Relaxed structures from a DFT study of an adlayer of RhCp on Rh(111)

They can include metastable forms and reference structures, such as a clean host or a free molecule. Learned potentials proposed many of the starting structures, and made any amorphous part.

A slab (C5H5Rh101), relaxed in rev-vdW-DF2 with the first 50 atoms held:
111
Lattice="13.4753 0 0 -6.7377 11.67 0 0 0 25" pbc="T T F"
Rh 0 1.556 6
Rh 2.695 1.556 6
Rh 5.39 1.556 6
Rh 8.085 1.556 6
Rh 10.78 1.556 6
Rh -1.347 3.89 6
Rh 1.348 3.89 6
Rh 4.043 3.89 6
Rh 6.738 3.89 6
Rh 9.433 3.89 6
Rh -2.695 6.224 6
Rh 0 6.224 6
Rh 2.695 6.224 6
Rh 5.39 6.224 6
Rh 8.085 6.224 6
Rh -4.043 8.558 6
Rh -1.347 8.558 6
Rh 1.348 8.558 6
Rh 4.043 8.558 6
Rh 6.738 8.558 6
Rh -5.39 10.892 6
Rh -2.695 10.892 6
Rh 0 10.892 6
Rh 2.695 10.892 6
Rh 5.39 10.892 6
Rh 1.348 0.778 8.2
Rh 4.043 0.778 8.2
Rh 6.738 0.778 8.2
Rh 9.433 0.778 8.2
Rh 12.128 0.778 8.2
Rh 0 3.112 8.2
Rh 2.695 3.112 8.2
Rh 5.39 3.112 8.2
Rh 8.085 3.112 8.2
Rh 10.78 3.112 8.2
Rh -1.347 5.446 8.2
Rh 1.348 5.446 8.2
Rh 4.043 5.446 8.2
Rh 6.738 5.446 8.2
Rh 9.433 5.446 8.2
Rh -2.695 7.78 8.2
Rh 0 7.78 8.2
Rh 2.695 7.78 8.2
Rh 5.39 7.78 8.2
Rh 8.085 7.78 8.2
Rh -4.043 10.114 8.2
Rh -1.347 10.114 8.2
Rh 1.348 10.114 8.2
Rh 4.043 10.114 8.2
Rh 6.738 10.114 8.2
Rh 0 0 10.362
Rh 2.695 0.005 10.365
Rh 5.39 0.001 10.362
Rh 8.084 0 10.361
Rh 10.78 0 10.36
Rh -1.346 2.335 10.362
Rh 1.355 2.337 10.365
Rh 4.033 2.337 10.366
Rh 6.735 2.336 10.362
Rh 9.432 2.335 10.361
Rh -2.695 4.669 10.362
Rh 0.006 4.675 10.365
Rh 2.695 4.668 10.365
Rh 5.383 4.675 10.366
Rh 8.085 4.668 10.361
Rh -4.043 7.002 10.361
Rh -1.344 7 10.366
Rh 1.345 6.994 10.365
Rh 4.044 6.994 10.366
Rh 6.733 6.999 10.365
Rh -5.39 9.336 10.361
Rh -2.695 9.336 10.361
Rh 0 9.336 10.362
Rh 2.695 9.334 10.362
Rh 5.39 9.336 10.362
Rh 0 1.547 12.537
Rh 2.697 1.544 12.543
Rh 5.394 1.548 12.534
Rh 8.091 1.553 12.531
Rh 10.779 1.552 12.531
Rh -1.351 3.89 12.535
Rh 4.109 3.852 12.549
Rh 6.747 3.891 12.534
Rh 9.436 3.886 12.533
Rh -2.698 6.223 12.534
Rh -0.006 6.227 12.54
Rh 5.402 6.228 12.542
Rh 8.093 6.224 12.533
Rh -4.039 8.556 12.531
Rh -1.348 8.561 12.534
Rh 1.346 8.56 12.536
Rh 4.051 8.562 12.537
Rh 6.744 8.562 12.534
Rh -5.39 10.884 12.534
Rh -2.691 10.885 12.533
Rh 0.005 10.892 12.533
Rh 2.698 10.895 12.531
Rh 5.391 10.891 12.532
Rh 1.285 3.851 12.552
Rh 2.698 6.296 12.554
Rh 2.702 4.66 14.489
H 2.41 2.365 16.305
C 2.546 3.444 16.328
H 4.785 3.673 16.302
C 3.801 4.135 16.326
H 0.434 4.223 16.3
C 1.502 4.426 16.325
C 3.534 5.543 16.335
C 2.111 5.722 16.332
H 4.278 6.336 16.319
H 1.587 6.675 16.313

A slab (C5H5Rh101), relaxed in rev-vdW-DF2 with the first 50 atoms held:
111
Lattice="13.4753 0 0 -6.7377 11.67 0 0 0 25" pbc="T T F"
Rh 0 1.556 6
Rh 2.695 1.556 6
Rh 5.39 1.556 6
Rh 8.085 1.556 6
Rh 10.78 1.556 6
Rh -1.347 3.89 6
Rh 1.348 3.89 6
Rh 4.043 3.89 6
Rh 6.738 3.89 6
Rh 9.433 3.89 6
Rh -2.695 6.224 6
Rh 0 6.224 6
Rh 2.695 6.224 6
Rh 5.39 6.224 6
Rh 8.085 6.224 6
Rh -4.043 8.558 6
Rh -1.347 8.558 6
Rh 1.348 8.558 6
Rh 4.043 8.558 6
Rh 6.738 8.558 6
Rh -5.39 10.892 6
Rh -2.695 10.892 6
Rh 0 10.892 6
Rh 2.695 10.892 6
Rh 5.39 10.892 6
Rh 1.348 0.778 8.2
Rh 4.043 0.778 8.2
Rh 6.738 0.778 8.2
Rh 9.433 0.778 8.2
Rh 12.128 0.778 8.2
Rh 0 3.112 8.2
Rh 2.695 3.112 8.2
Rh 5.39 3.112 8.2
Rh 8.085 3.112 8.2
Rh 10.78 3.112 8.2
Rh -1.347 5.446 8.2
Rh 1.348 5.446 8.2
Rh 4.043 5.446 8.2
Rh 6.738 5.446 8.2
Rh 9.433 5.446 8.2
Rh -2.695 7.78 8.2
Rh 0 7.78 8.2
Rh 2.695 7.78 8.2
Rh 5.39 7.78 8.2
Rh 8.085 7.78 8.2
Rh -4.043 10.114 8.2
Rh -1.347 10.114 8.2
Rh 1.348 10.114 8.2
Rh 4.043 10.114 8.2
Rh 6.738 10.114 8.2
Rh 9.432 2.323 10.344
Rh -1.338 7.009 10.343
Rh 6.729 7.007 10.344
Rh 0 0 10.361
Rh 2.694 0 10.361
Rh 5.389 0 10.361
Rh 8.085 0.001 10.363
Rh 10.78 0.002 10.363
Rh -1.349 2.338 10.366
Rh 1.346 2.335 10.361
Rh 4.043 2.335 10.361
Rh 6.739 2.338 10.365
Rh -0.004 4.667 10.366
Rh 2.695 4.668 10.361
Rh 5.394 4.668 10.366
Rh 8.09 4.671 10.372
Rh 10.775 4.671 10.37
Rh 1.346 7.002 10.363
Rh 4.044 7.002 10.363
Rh 9.433 6.996 10.372
Rh -5.388 9.333 10.366
Rh -2.698 9.333 10.365
Rh -0.001 9.335 10.363
Rh 2.695 9.336 10.361
Rh 5.39 9.335 10.363
Rh 0.003 1.553 12.533
Rh 2.697 1.555 12.53
Rh 5.392 1.552 12.533
Rh 8.092 1.56 12.529
Rh 10.778 1.561 12.528
Rh -1.34 3.886 12.546
Rh 1.352 3.889 12.533
Rh 4.043 3.889 12.533
Rh 6.732 3.883 12.548
Rh -0.006 6.224 12.528
Rh 2.698 6.222 12.533
Rh 5.401 6.223 12.527
Rh 6.744 8.549 12.527
Rh -4.039 8.566 12.549
Rh -1.347 8.55 12.529
Rh 1.353 8.557 12.533
Rh 4.044 8.557 12.533
Rh -5.389 10.892 12.533
Rh -2.69 10.892 12.533
Rh 0.002 10.891 12.531
Rh 2.698 10.888 12.533
Rh 5.393 10.891 12.533
Rh 9.432 3.878 12.569
Rh -2.684 6.231 12.568
Rh 8.081 6.226 12.575
Rh 9.457 5.435 14.586
H 8.402 3.389 16.399
H 11.08 3.809 16.409
C 8.896 4.356 16.419
C 10.313 4.578 16.424
C 8.248 5.633 16.41
H 7.175 5.805 16.382
C -2.938 5.994 16.413
H -1.969 6.486 16.389
C 9.263 6.648 16.415
H -4.382 7.721 16.39

A slab (C5H5Rh101), relaxed in rev-vdW-DF2 with the first 50 atoms held:
111
Lattice="13.4753 0 0 -6.7377 11.67 0 0 0 25" pbc="T T F"
Rh 0 1.556 6
Rh 2.695 1.556 6
Rh 5.39 1.556 6
Rh 8.085 1.556 6
Rh 10.78 1.556 6
Rh -1.347 3.89 6
Rh 1.348 3.89 6
Rh 4.043 3.89 6
Rh 6.738 3.89 6
Rh 9.433 3.89 6
Rh -2.695 6.224 6
Rh 0 6.224 6
Rh 2.695 6.224 6
Rh 5.39 6.224 6
Rh 8.085 6.224 6
Rh -4.043 8.558 6
Rh -1.347 8.558 6
Rh 1.348 8.558 6
Rh 4.043 8.558 6
Rh 6.738 8.558 6
Rh -5.39 10.892 6
Rh -2.695 10.892 6
Rh 0 10.892 6
Rh 2.695 10.892 6
Rh 5.39 10.892 6
Rh 1.348 0.778 8.2
Rh 4.043 0.778 8.2
Rh 6.738 0.778 8.2
Rh 9.433 0.778 8.2
Rh 12.128 0.778 8.2
Rh 0 3.112 8.2
Rh 2.695 3.112 8.2
Rh 5.39 3.112 8.2
Rh 8.085 3.112 8.2
Rh 10.78 3.112 8.2
Rh -1.347 5.446 8.2
Rh 1.348 5.446 8.2
Rh 4.043 5.446 8.2
Rh 6.738 5.446 8.2
Rh 9.433 5.446 8.2
Rh -2.695 7.78 8.2
Rh 0 7.78 8.2
Rh 2.695 7.78 8.2
Rh 5.39 7.78 8.2
Rh 8.085 7.78 8.2
Rh -4.043 10.114 8.2
Rh -1.347 10.114 8.2
Rh 1.348 10.114 8.2
Rh 4.043 10.114 8.2
Rh 6.738 10.114 8.2
Rh -0.001 4.657 10.343
Rh -2.704 9.341 10.344
Rh 2.704 9.343 10.344
Rh 0 0 10.361
Rh 2.695 -0.001 10.363
Rh 10.779 -0.001 10.363
Rh -1.347 2.335 10.362
Rh 1.347 2.336 10.363
Rh 4.042 2.334 10.361
Rh 6.737 2.334 10.361
Rh 9.432 2.335 10.361
Rh -2.694 4.673 10.365
Rh 2.693 4.672 10.366
Rh 5.389 4.669 10.361
Rh 8.085 4.669 10.361
Rh -4.039 7.002 10.366
Rh -1.343 7.005 10.372
Rh 1.342 7.005 10.37
Rh 4.038 7.001 10.366
Rh 6.737 7.002 10.361
Rh -5.389 9.336 10.363
Rh 0 9.331 10.372
Rh 5.388 9.336 10.363
Rh -1.346 11.667 10.366
Rh 1.344 11.667 10.365
Rh 0.003 1.552 12.533
Rh 2.698 1.555 12.533
Rh 5.391 1.556 12.533
Rh 8.09 1.556 12.533
Rh 10.782 1.555 12.531
Rh -1.341 3.893 12.528
Rh 1.345 3.895 12.528
Rh 4.045 3.887 12.533
Rh 6.74 3.889 12.53
Rh 9.435 3.886 12.533
Rh -2.7 6.217 12.548
Rh 2.702 6.22 12.546
Rh 5.394 6.223 12.533
Rh 8.086 6.223 12.533
Rh -4.032 8.557 12.527
Rh 4.037 8.558 12.528
Rh 6.74 8.556 12.533
Rh -5.388 10.891 12.533
Rh -2.689 10.883 12.527
Rh 0.004 10.9 12.548
Rh 2.695 10.884 12.529
Rh 5.395 10.891 12.533
Rh 0 6.211 12.568
Rh -1.352 8.561 12.575
Rh 1.358 8.565 12.569
Rh 0.02 7.765 14.586
H -0.14 5.465 16.387
C -0.071 6.55 16.412
H 2.152 6.913 16.413
H -2.227 7.195 16.383
C 1.142 7.314 16.427
C -1.174 7.463 16.411
C 0.787 8.704 16.42
C -0.643 8.796 16.41
H 1.481 9.54 16.401
H -1.224 9.714 16.383

A slab (C10H10Rh102), relaxed in rev-vdW-DF2 with the first 50 atoms held:
122
Lattice="13.4753 0 0 -6.7377 11.67 0 0 0 25" pbc="T T F"
Rh 0 1.556 6
Rh 2.695 1.556 6
Rh 5.39 1.556 6
Rh 8.085 1.556 6
Rh 10.78 1.556 6
Rh -1.347 3.89 6
Rh 1.348 3.89 6
Rh 4.043 3.89 6
Rh 6.738 3.89 6
Rh 9.433 3.89 6
Rh -2.695 6.224 6
Rh 0 6.224 6
Rh 2.695 6.224 6
Rh 5.39 6.224 6
Rh 8.085 6.224 6
Rh -4.043 8.558 6
Rh -1.347 8.558 6
Rh 1.348 8.558 6
Rh 4.043 8.558 6
Rh 6.738 8.558 6
Rh -5.39 10.892 6
Rh -2.695 10.892 6
Rh 0 10.892 6
Rh 2.695 10.892 6
Rh 5.39 10.892 6
Rh 1.348 0.778 8.2
Rh 4.043 0.778 8.2
Rh 6.738 0.778 8.2
Rh 9.433 0.778 8.2
Rh 12.128 0.778 8.2
Rh 0 3.112 8.2
Rh 2.695 3.112 8.2
Rh 5.39 3.112 8.2
Rh 8.085 3.112 8.2
Rh 10.78 3.112 8.2
Rh -1.347 5.446 8.2
Rh 1.348 5.446 8.2
Rh 4.043 5.446 8.2
Rh 6.738 5.446 8.2
Rh 9.433 5.446 8.2
Rh -2.695 7.78 8.2
Rh 0 7.78 8.2
Rh 2.695 7.78 8.2
Rh 5.39 7.78 8.2
Rh 8.085 7.78 8.2
Rh -4.043 10.114 8.2
Rh -1.347 10.114 8.2
Rh 1.348 10.114 8.2
Rh 4.043 10.114 8.2
Rh 6.738 10.114 8.2
Rh 2.696 0.003 10.363
Rh 5.39 0.009 10.362
Rh 8.085 0 10.356
Rh -1.347 2.335 10.36
Rh 1.35 2.337 10.364
Rh 4.046 2.342 10.364
Rh 6.736 2.343 10.368
Rh 9.431 2.337 10.359
Rh -2.695 4.67 10.359
Rh 0.003 4.669 10.363
Rh 2.701 4.675 10.373
Rh 5.379 4.671 10.366
Rh 8.076 4.671 10.371
Rh -1.344 7.002 10.363
Rh 1.356 7.001 10.366
Rh 4.043 6.991 10.371
Rh 6.73 6.999 10.376
Rh 9.426 6.998 10.363
Rh -2.695 9.336 10.36
Rh 0.004 9.333 10.36
Rh 2.7 9.331 10.366
Rh 5.387 9.328 10.374
Rh 8.079 9.331 10.365
Rh -6.737 11.668 10.359
Rh 4.044 11.669 10.358
Rh 2.693 1.549 12.537
Rh 5.391 1.54 12.526
Rh -0.004 1.551 12.533
Rh 8.094 1.551 12.524
Rh 10.784 1.556 12.531
Rh -1.351 3.885 12.533
Rh 1.343 3.885 12.541
Rh 6.752 3.89 12.535
Rh 9.44 3.888 12.528
Rh -2.684 6.222 12.534
Rh 0.003 6.221 12.536
Rh 8.105 6.234 12.54
Rh -4.031 8.562 12.534
Rh -1.348 8.557 12.532
Rh 1.335 8.564 12.52
Rh 4.046 8.561 12.538
Rh 6.756 8.565 12.543
Rh -5.386 10.896 12.534
Rh -2.694 10.886 12.533
Rh 0.002 10.889 12.534
Rh 2.696 10.897 12.522
Rh 5.397 10.896 12.53
Rh 3.994 3.875 12.57
Rh 2.671 6.199 12.594
Rh 5.443 6.236 12.639
Rh 5.31 4.552 14.652
Rh 4.034 6.981 14.666
H 6.02 1.655 14.998
H 3.185 9.882 14.973
H 7.984 3.476 15.397
C 3.396 8.974 15.536
C 5.92 2.589 15.554
H 1.395 7.954 15.607
C 6.966 3.549 15.775
C 2.445 7.969 15.893
H 5.595 9.16 15.971
C 4.668 8.603 16.086
H 3.777 2.559 16.221
C 4.745 3.054 16.215
C 6.445 4.589 16.603
C 3.121 6.983 16.677
C 4.495 7.389 16.81
C 5.073 4.281 16.87
H 7.004 5.451 16.956
H 2.652 6.104 17.11
H 5.268 6.891 17.383
H 4.398 4.845 17.503

A slab (C10H10Rh102), relaxed in rev-vdW-DF2 with the first 50 atoms held:
122
Lattice="13.4753 0 0 -6.7377 11.67 0 0 0 25" pbc="T T F"
Rh 0 1.556 6
Rh 2.695 1.556 6
Rh 5.39 1.556 6
Rh 8.085 1.556 6
Rh 10.78 1.556 6
Rh -1.347 3.89 6
Rh 1.348 3.89 6
Rh 4.043 3.89 6
Rh 6.738 3.89 6
Rh 9.433 3.89 6
Rh -2.695 6.224 6
Rh 0 6.224 6
Rh 2.695 6.224 6
Rh 5.39 6.224 6
Rh 8.085 6.224 6
Rh -4.043 8.558 6
Rh -1.347 8.558 6
Rh 1.348 8.558 6
Rh 4.043 8.558 6
Rh 6.738 8.558 6
Rh -5.39 10.892 6
Rh -2.695 10.892 6
Rh 0 10.892 6
Rh 2.695 10.892 6
Rh 5.39 10.892 6
Rh 1.348 0.778 8.2
Rh 4.043 0.778 8.2
Rh 6.738 0.778 8.2
Rh 9.433 0.778 8.2
Rh 12.128 0.778 8.2
Rh 0 3.112 8.2
Rh 2.695 3.112 8.2
Rh 5.39 3.112 8.2
Rh 8.085 3.112 8.2
Rh 10.78 3.112 8.2
Rh -1.347 5.446 8.2
Rh 1.348 5.446 8.2
Rh 4.043 5.446 8.2
Rh 6.738 5.446 8.2
Rh 9.433 5.446 8.2
Rh -2.695 7.78 8.2
Rh 0 7.78 8.2
Rh 2.695 7.78 8.2
Rh 5.39 7.78 8.2
Rh 8.085 7.78 8.2
Rh -4.043 10.114 8.2
Rh -1.347 10.114 8.2
Rh 1.348 10.114 8.2
Rh 4.043 10.114 8.2
Rh 6.738 10.114 8.2
Rh 2.686 9.336 10.35
Rh 2.696 -0.001 10.354
Rh 5.39 0.003 10.36
Rh -1.348 2.334 10.361
Rh 1.348 2.339 10.358
Rh 4.044 2.342 10.368
Rh 6.737 2.341 10.367
Rh 9.433 2.333 10.361
Rh -2.695 4.668 10.361
Rh 0.002 4.67 10.361
Rh 2.698 4.683 10.373
Rh 5.387 4.671 10.367
Rh 8.083 4.669 10.366
Rh -1.345 7.003 10.363
Rh 1.346 7.007 10.355
Rh 4.045 7 10.39
Rh 6.737 7.004 10.364
Rh 9.428 6.999 10.366
Rh -2.697 9.334 10.361
Rh 0.004 9.333 10.367
Rh 5.379 9.326 10.368
Rh 8.08 9.332 10.366
Rh 1.347 11.668 10.362
Rh 4.043 11.667 10.363
Rh 6.734 11.667 10.359
Rh 2.697 1.549 12.52
Rh 5.396 1.548 12.528
Rh 8.092 1.548 12.535
Rh 0.007 1.551 12.532
Rh 10.782 1.556 12.532
Rh -1.346 3.888 12.532
Rh 1.336 3.876 12.531
Rh 4.053 3.894 12.535
Rh 6.752 3.885 12.543
Rh 9.442 3.885 12.532
Rh -2.684 6.221 12.535
Rh 0.013 6.224 12.531
Rh 8.099 6.214 12.541
Rh 1.365 8.547 12.527
Rh 6.738 8.545 12.538
Rh -4.037 8.557 12.53
Rh -1.346 8.554 12.534
Rh -5.383 10.887 12.523
Rh -2.69 10.888 12.533
Rh 0.002 10.89 12.534
Rh 2.699 10.882 12.529
Rh 5.395 10.904 12.532
Rh 2.689 6.217 12.608
Rh 4.032 8.567 12.585
Rh 5.425 6.214 12.652
Rh 4.038 5.443 14.694
Rh 5.328 7.865 14.679
H 3.409 2.498 14.966
H 6.268 10.698 15.016
C 3.509 3.42 15.539
H 1.432 4.28 15.473
H 8.035 8.714 15.543
C 6.057 9.789 15.581
C 2.46 4.35 15.825
C 6.998 8.742 15.87
H 5.678 3.401 16.131
H 3.892 10.021 16.123
C 4.706 3.886 16.175
C 4.811 9.442 16.183
C 3.002 5.386 16.649
C 6.342 7.769 16.681
C 4.387 5.083 16.877
C 4.986 8.2 16.866
H 2.444 6.23 17.045
H 6.806 6.87 17.076
H 5.072 5.637 17.507
H 4.222 7.704 17.454

A slab (C10H10Rh102), relaxed in rev-vdW-DF2 with the first 50 atoms held:
122
Lattice="13.4753 0 0 -6.7377 11.67 0 0 0 25" pbc="T T F"
Rh 0 1.556 6
Rh 2.695 1.556 6
Rh 5.39 1.556 6
Rh 8.085 1.556 6
Rh 10.78 1.556 6
Rh -1.347 3.89 6
Rh 1.348 3.89 6
Rh 4.043 3.89 6
Rh 6.738 3.89 6
Rh 9.433 3.89 6
Rh -2.695 6.224 6
Rh 0 6.224 6
Rh 2.695 6.224 6
Rh 5.39 6.224 6
Rh 8.085 6.224 6
Rh -4.043 8.558 6
Rh -1.347 8.558 6
Rh 1.348 8.558 6
Rh 4.043 8.558 6
Rh 6.738 8.558 6
Rh -5.39 10.892 6
Rh -2.695 10.892 6
Rh 0 10.892 6
Rh 2.695 10.892 6
Rh 5.39 10.892 6
Rh 1.348 0.778 8.2
Rh 4.043 0.778 8.2
Rh 6.738 0.778 8.2
Rh 9.433 0.778 8.2
Rh 12.128 0.778 8.2
Rh 0 3.112 8.2
Rh 2.695 3.112 8.2
Rh 5.39 3.112 8.2
Rh 8.085 3.112 8.2
Rh 10.78 3.112 8.2
Rh -1.347 5.446 8.2
Rh 1.348 5.446 8.2
Rh 4.043 5.446 8.2
Rh 6.738 5.446 8.2
Rh 9.433 5.446 8.2
Rh -2.695 7.78 8.2
Rh 0 7.78 8.2
Rh 2.695 7.78 8.2
Rh 5.39 7.78 8.2
Rh 8.085 7.78 8.2
Rh -4.043 10.114 8.2
Rh -1.347 10.114 8.2
Rh 1.348 10.114 8.2
Rh 4.043 10.114 8.2
Rh 6.738 10.114 8.2
Rh 2.697 0.003 10.363
Rh 5.39 0.007 10.358
Rh 8.085 -0.001 10.356
Rh -1.347 2.335 10.36
Rh 1.35 2.336 10.364
Rh 4.046 2.343 10.365
Rh 6.735 2.341 10.367
Rh 9.432 2.337 10.358
Rh -2.695 4.67 10.359
Rh 0.004 4.669 10.364
Rh 2.705 4.669 10.373
Rh 5.38 4.673 10.372
Rh 8.076 4.67 10.373
Rh -1.345 7.001 10.363
Rh 1.356 7.002 10.365
Rh 4.04 6.991 10.366
Rh 6.73 6.999 10.377
Rh 9.425 6.998 10.364
Rh -2.695 9.335 10.36
Rh 0.006 9.332 10.362
Rh 2.701 9.331 10.367
Rh 5.387 9.327 10.372
Rh 8.079 9.332 10.364
Rh -6.737 11.668 10.359
Rh 4.044 11.669 10.359
Rh 5.388 1.537 12.521
Rh 8.092 1.549 12.521
Rh -0.004 1.551 12.532
Rh 2.696 1.553 12.538
Rh 10.784 1.556 12.531
Rh -1.351 3.885 12.533
Rh 1.344 3.881 12.541
Rh 6.745 3.889 12.537
Rh 9.44 3.889 12.528
Rh -2.687 6.222 12.535
Rh -0.001 6.221 12.535
Rh 8.1 6.232 12.541
Rh -4.032 8.563 12.534
Rh -1.349 8.556 12.533
Rh 1.337 8.565 12.524
Rh 4.049 8.566 12.536
Rh 6.759 8.57 12.542
Rh -5.385 10.899 12.534
Rh -2.692 10.886 12.532
Rh 0.002 10.891 12.534
Rh 2.698 10.899 12.525
Rh 5.396 10.896 12.531
Rh 4.01 3.879 12.593
Rh 2.66 6.187 12.571
Rh 5.431 6.261 12.642
Rh 5.358 4.652 14.669
Rh 3.924 6.987 14.651
H 7.525 2.542 14.964
H 1.915 9.199 15.003
H 4.965 1.832 15.487
C 6.8 3.129 15.527
H 4.516 9.773 15.496
C 2.612 8.573 15.563
C 5.456 2.743 15.824
C 3.989 8.884 15.833
C 7.046 4.401 16.142
H 7.974 4.965 16.083
H 1.358 6.801 16.132
C 2.312 7.32 16.175
C 4.872 3.767 16.633
C 4.527 7.84 16.643
C 5.868 4.782 16.844
C 3.49 6.87 16.846
H 3.861 3.748 17.034
H 5.543 7.806 17.026
H 3.555 5.967 17.442
H 5.769 5.667 17.46

A slab (C10H10Rh102), relaxed in rev-vdW-DF2 with the first 50 atoms held:
122
Lattice="13.4753 0 0 -6.7377 11.67 0 0 0 25" pbc="T T F"
Rh 0 1.556 6
Rh 2.695 1.556 6
Rh 5.39 1.556 6
Rh 8.085 1.556 6
Rh 10.78 1.556 6
Rh -1.347 3.89 6
Rh 1.348 3.89 6
Rh 4.043 3.89 6
Rh 6.738 3.89 6
Rh 9.433 3.89 6
Rh -2.695 6.224 6
Rh 0 6.224 6
Rh 2.695 6.224 6
Rh 5.39 6.224 6
Rh 8.085 6.224 6
Rh -4.043 8.558 6
Rh -1.347 8.558 6
Rh 1.348 8.558 6
Rh 4.043 8.558 6
Rh 6.738 8.558 6
Rh -5.39 10.892 6
Rh -2.695 10.892 6
Rh 0 10.892 6
Rh 2.695 10.892 6
Rh 5.39 10.892 6
Rh 1.348 0.778 8.2
Rh 4.043 0.778 8.2
Rh 6.738 0.778 8.2
Rh 9.433 0.778 8.2
Rh 12.128 0.778 8.2
Rh 0 3.112 8.2
Rh 2.695 3.112 8.2
Rh 5.39 3.112 8.2
Rh 8.085 3.112 8.2
Rh 10.78 3.112 8.2
Rh -1.347 5.446 8.2
Rh 1.348 5.446 8.2
Rh 4.043 5.446 8.2
Rh 6.738 5.446 8.2
Rh 9.433 5.446 8.2
Rh -2.695 7.78 8.2
Rh 0 7.78 8.2
Rh 2.695 7.78 8.2
Rh 5.39 7.78 8.2
Rh 8.085 7.78 8.2
Rh -4.043 10.114 8.2
Rh -1.347 10.114 8.2
Rh 1.348 10.114 8.2
Rh 4.043 10.114 8.2
Rh 6.738 10.114 8.2
Rh 2.696 0 10.354
Rh 5.391 0.003 10.36
Rh -1.348 2.334 10.361
Rh 1.349 2.339 10.36
Rh 4.043 2.341 10.367
Rh 6.738 2.339 10.366
Rh 9.433 2.333 10.361
Rh -2.694 4.668 10.361
Rh 0.003 4.669 10.363
Rh 2.699 4.683 10.368
Rh 5.388 4.668 10.363
Rh 8.084 4.669 10.366
Rh -1.346 7.003 10.362
Rh 1.343 7.009 10.35
Rh 4.046 7.001 10.391
Rh 6.733 7.003 10.366
Rh 9.427 6.999 10.367
Rh -2.697 9.335 10.36
Rh 0.005 9.334 10.367
Rh 2.69 9.335 10.355
Rh 5.378 9.327 10.373
Rh 8.079 9.331 10.367
Rh 1.348 11.667 10.363
Rh 4.042 11.667 10.361
Rh 6.734 11.667 10.358
Rh 8.094 1.547 12.534
Rh 0.008 1.552 12.532
Rh 2.702 1.552 12.523
Rh 5.395 1.551 12.529
Rh 10.783 1.556 12.532
Rh -1.346 3.889 12.532
Rh 1.341 3.879 12.534
Rh 4.056 3.895 12.538
Rh 6.754 3.883 12.541
Rh 9.442 3.885 12.532
Rh -2.685 6.222 12.535
Rh 0.011 6.226 12.529
Rh 8.097 6.215 12.543
Rh 1.366 8.549 12.528
Rh 6.739 8.548 12.532
Rh -4.034 8.557 12.529
Rh -1.345 8.556 12.534
Rh -5.383 10.892 12.52
Rh -2.689 10.889 12.533
Rh 0.004 10.892 12.534
Rh 2.702 10.881 12.532
Rh 5.396 10.909 12.532
Rh 2.683 6.23 12.584
Rh 5.415 6.196 12.649
Rh 4.047 8.567 12.612
Rh 3.93 5.458 14.682
Rh 5.41 7.773 14.689
H 1.727 3.459 15.026
H 7.486 9.959 14.977
H 4.269 2.587 15.372
C 6.821 9.314 15.549
C 2.511 3.979 15.58
H 4.932 10.525 15.672
C 3.855 3.51 15.772
H 8.099 7.505 15.937
C 5.48 9.624 15.937
C 7.153 8.022 16.077
C 2.372 5.222 16.268
H 1.477 5.838 16.299
C 4.536 4.448 16.607
C 4.986 8.535 16.72
C 6.031 7.551 16.817
H 5.566 4.362 16.942
C 3.617 5.503 16.91
H 3.999 8.491 17.173
H 6.001 6.622 17.375
H 3.804 6.352 17.556
